Relaxed structures from a DFT study of interstitial C in ZrO2 (P21/c)

They can include metastable forms, forms that only their symmetry keeps from distorting, and reference structures, such as a clean host or a free molecule. Many lattices were held, and may come from another functional. Learned potentials proposed many of the starting structures, and made any amorphous part.

A supercell with the defect (1 C, 48 O and 24 Zr atoms, charge +2), relaxed in HSE06:
73
Lattice="-6.0151 5.2249 5.2704 -6.0151 -5.2249 5.2704 3.43 0 10.5114" pbc="T T T"
Zr -1.43 -0.202 3.628
O -3.525 0.68 3.818
Zr -4.758 2.543 4.246
O -3.157 -1.307 4.549
C -3.81 -0.184 4.747
O -1.065 1.262 5.116
O -0.678 -1.304 5.319
O -5.891 -1.345 5.384
O -5.794 3.969 5.38
O -3.884 -3.449 5.982
O -4.005 1.923 6.187
Zr -2.135 -2.439 6.439
Zr -2.201 2.835 6.369
Zr -5.05 0.185 6.722
Zr 0.039 0.222 6.782
O -3.375 -0.972 7.144
O -1.541 1.33 7.747
O -6.652 -3.895 7.762
O -6.686 1.336 7.788
O -1.034 -1.358 8.005
O -6.235 -1.348 8.014
O -6.085 3.853 7.975
O -4.356 -4.329 8.675
O -4.335 0.834 8.674
O 0.769 0.893 8.681
O -9.495 0.973 8.704
Zr -7.771 -0.198 8.989
Zr -2.619 -0.23 8.98
Zr 2.452 -0.229 8.977
Zr -5.515 -2.777 9.433
Zr -5.475 2.314 9.41
O -8.959 -1.777 9.679
O -3.802 3.481 9.719
O -3.806 -1.726 9.752
O -1.956 1.247 10.403
O -7.118 1.289 10.417
O -6.643 -1.257 10.642
O -1.484 -1.278 10.642
O -4.783 -3.502 11.328
O -4.752 1.681 11.308
O 0.351 1.677 11.403
Zr -3.085 -2.405 11.627
Zr -3.049 2.818 11.636
Zr -0.844 0.144 11.988
Zr -11.025 0.252 12.024
Zr -5.964 0.201 12.059
O -9.322 -0.791 12.317
O -4.246 -0.895 12.38
O -4.287 4.302 12.358
O 0.931 -0.896 12.457
O -2.429 -3.89 13.042
O -7.526 1.344 13.059
O -2.236 1.346 13.057
O -7.08 -1.353 13.3
O -1.914 -1.352 13.284
O -1.96 3.917 13.288
O -5.192 0.905 13.944
Zr -8.648 -0.224 14.283
Zr -3.525 -0.23 14.272
Zr -1.396 -2.907 14.659
Zr -6.434 -2.83 14.699
Zr -6.391 2.375 14.706
O -4.742 -1.724 15.014
O -4.703 3.509 15.033
O -2.834 -3.984 15.656
O -7.97 1.262 15.681
O -2.845 1.279 15.652
O -7.517 -1.282 15.939
O -5.649 1.723 16.594
Zr -3.981 -2.371 16.908
Zr -3.921 2.789 16.898
Zr -6.849 0.227 17.327
O -5.147 -0.872 17.636

A supercell with the defect (1 C, 48 O and 24 Zr atoms, charge +2), relaxed in PBEsol:
73
Lattice="-6.0151 5.2249 5.2704 -6.0151 -5.2249 5.2704 3.43 0 10.5114" pbc="T T T"
Zr -1.428 -0.206 3.629
O -3.531 0.684 3.816
Zr -4.764 2.538 4.244
O -3.15 -1.317 4.551
C -3.813 -0.185 4.759
O -1.078 1.26 5.123
O -0.666 -1.305 5.317
O -5.881 -1.343 5.376
O -5.792 3.975 5.379
O -3.887 -3.441 5.993
O -4.01 1.931 6.198
Zr -2.128 -2.433 6.437
Zr -2.197 2.835 6.368
Zr -5.052 0.188 6.724
Zr 0.034 0.225 6.779
O -3.367 -0.962 7.137
O -6.656 -3.888 7.766
O -6.694 1.337 7.793
O -1.549 1.33 7.754
O -1.021 -1.36 8.002
O -6.228 -1.348 8.006
O -6.077 3.848 7.97
O -4.364 -4.346 8.691
O -4.336 0.822 8.687
O 0.764 0.881 8.691
O -9.5 0.963 8.715
Zr -7.77 -0.204 8.99
Zr -2.608 -0.236 8.986
Zr 2.456 -0.233 8.98
Zr -5.522 -2.783 9.431
Zr -5.482 2.307 9.409
O -8.954 -1.793 9.665
O -3.799 -1.741 9.737
O -3.797 3.468 9.708
O -1.968 1.246 10.411
O -7.126 1.285 10.421
O -6.637 -1.256 10.634
O -1.476 -1.277 10.635
O -4.792 -3.488 11.34
O -4.759 1.694 11.323
O 0.347 1.685 11.407
Zr -3.079 -2.4 11.626
Zr -3.046 2.823 11.638
Zr -0.851 0.15 11.993
Zr -11.031 0.258 12.024
Zr -5.97 0.205 12.058
O -9.317 -0.781 12.305
O -4.281 4.315 12.345
O -4.238 -0.881 12.364
O 0.932 -0.887 12.45
O -2.442 -3.889 13.045
O -7.533 1.343 13.066
O -2.247 1.347 13.066
O -7.071 -1.356 13.292
O -1.904 -1.355 13.276
O -1.953 3.917 13.282
O -5.198 0.889 13.958
Zr -8.644 -0.232 14.283
Zr -3.516 -0.234 14.272
Zr -1.399 -2.908 14.657
Zr -6.441 -2.837 14.695
Zr -6.397 2.368 14.703
O -4.735 -1.737 14.999
O -4.696 3.493 15.019
O -2.845 -3.983 15.663
O -7.981 1.26 15.685
O -2.853 1.275 15.657
O -7.509 -1.28 15.932
O -5.658 1.738 16.609
Zr -3.981 -2.366 16.907
Zr -3.918 2.795 16.901
Zr -6.86 0.233 17.323
O -5.146 -0.861 17.623

A supercell with the defect (1 C, 48 O and 24 Zr atoms, charge +2), relaxed in RPBE:
73
Lattice="-6.0151 5.2249 5.2704 -6.0151 -5.2249 5.2704 3.43 0 10.5114" pbc="T T T"
Zr -1.42 -0.203 3.625
O -3.522 0.69 3.81
Zr -4.76 2.541 4.238
O -3.144 -1.323 4.536
C -3.806 -0.183 4.755
O -1.092 1.258 5.128
O -0.648 -1.304 5.31
O -5.877 -1.338 5.376
O -5.78 3.984 5.371
O -3.91 -3.413 6.026
O -4.029 1.951 6.233
Zr -2.128 -2.432 6.438
Zr -2.198 2.827 6.367
Zr -5.053 0.184 6.727
Zr 0.033 0.22 6.777
O -3.354 -0.942 7.129
O -6.665 -3.88 7.766
O -6.707 1.338 7.796
O -1.568 1.331 7.76
O -1.003 -1.363 7.994
O -6.213 -1.348 8.002
O -6.065 3.842 7.962
O -4.394 -4.389 8.73
O -4.365 0.785 8.732
O 0.735 0.843 8.727
O -9.51 0.949 8.746
Zr -7.768 -0.201 8.992
Zr -2.608 -0.233 8.991
Zr 2.455 -0.228 8.977
Zr -5.522 -2.777 9.43
Zr -5.482 2.313 9.41
O -8.937 -1.822 9.634
O -3.772 -1.783 9.706
O -3.769 3.431 9.673
O -1.985 1.246 10.42
O -7.147 1.288 10.423
O -6.625 -1.252 10.627
O -1.459 -1.274 10.627
O -4.821 -3.447 11.383
O -4.79 1.736 11.362
O 0.326 1.712 11.437
Zr -3.08 -2.403 11.63
Zr -3.044 2.815 11.639
Zr -0.848 0.149 11.991
Zr -11.028 0.252 12.021
Zr -5.977 0.201 12.057
O -9.292 -0.751 12.269
O -4.212 -0.837 12.323
O -4.254 4.353 12.304
O 0.946 -0.872 12.424
O -2.457 -3.889 13.052
O -7.553 1.346 13.074
O -2.264 1.344 13.074
O -7.059 -1.36 13.282
O -1.891 -1.36 13.271
O -1.936 3.913 13.275
O -5.228 0.852 13.993
Zr -8.645 -0.23 14.284
Zr -3.517 -0.227 14.269
Zr -1.404 -2.905 14.663
Zr -6.444 -2.831 14.693
Zr -6.401 2.371 14.702
O -4.713 -1.773 14.959
O -4.67 3.455 14.979
O -2.863 -3.982 15.668
O -7.998 1.255 15.694
O -2.862 1.272 15.66
O -7.492 -1.278 15.925
O -5.679 1.768 16.637
Zr -3.981 -2.371 16.906
Zr -3.917 2.789 16.896
Zr -6.859 0.23 17.323
O -5.126 -0.832 17.591

A supercell with the defect (1 C, 48 O and 24 Zr atoms, charge +2), relaxed in r2SCAN:
73
Lattice="-6.0151 5.2249 5.2704 -6.0151 -5.2249 5.2704 3.43 0 10.5114" pbc="T T T"
Zr -1.428 -0.204 3.629
O -3.525 0.683 3.809
Zr -4.76 2.54 4.237
O -3.153 -1.315 4.545
C -3.809 -0.182 4.748
O -1.08 1.259 5.124
O -0.665 -1.306 5.312
O -5.884 -1.342 5.381
O -5.789 3.975 5.372
O -3.895 -3.433 6.003
O -4.015 1.934 6.207
Zr -2.133 -2.437 6.437
Zr -2.198 2.829 6.368
Zr -5.053 0.184 6.725
Zr 0.035 0.22 6.78
O -3.365 -0.956 7.136
O -6.656 -3.889 7.767
O -6.696 1.337 7.795
O -1.553 1.331 7.757
O -1.02 -1.358 7.999
O -6.224 -1.347 8.006
O -6.076 3.85 7.966
O -4.37 -4.354 8.698
O -4.347 0.814 8.699
O 0.756 0.874 8.701
O -9.501 0.962 8.723
Zr -7.77 -0.2 8.992
Zr -2.613 -0.23 8.988
Zr 2.455 -0.226 8.979
Zr -5.519 -2.777 9.429
Zr -5.481 2.316 9.408
O -8.949 -1.8 9.656
O -3.795 -1.747 9.733
O -3.791 3.463 9.697
O -1.969 1.247 10.414
O -7.13 1.287 10.423
O -6.636 -1.256 10.632
O -1.473 -1.278 10.636
O -4.766 1.702 11.331
O -4.798 -3.482 11.351
O 0.341 1.69 11.42
Zr -3.08 -2.407 11.63
Zr -3.047 2.815 11.637
Zr -0.847 0.146 11.992
Zr -11.029 0.249 12.02
Zr -5.97 0.199 12.057
O -9.307 -0.772 12.292
O -4.274 4.324 12.334
O -4.231 -0.872 12.356
O 0.935 -0.889 12.444
O -2.44 -3.891 13.05
O -7.537 1.345 13.068
O -2.252 1.344 13.069
O -7.069 -1.355 13.288
O -1.903 -1.355 13.279
O -1.95 3.916 13.279
O -5.207 0.883 13.965
Zr -8.645 -0.224 14.283
Zr -3.521 -0.228 14.274
Zr -1.396 -2.902 14.661
Zr -6.44 -2.829 14.695
Zr -6.397 2.376 14.701
O -4.732 -1.743 14.991
O -4.692 3.49 15.011
O -2.847 -3.982 15.664
O -7.983 1.26 15.689
O -2.852 1.276 15.659
O -7.507 -1.281 15.929
O -5.658 1.737 16.61
Zr -3.98 -2.374 16.91
Zr -3.919 2.787 16.897
Zr -6.855 0.226 17.323
O -5.139 -0.856 17.616
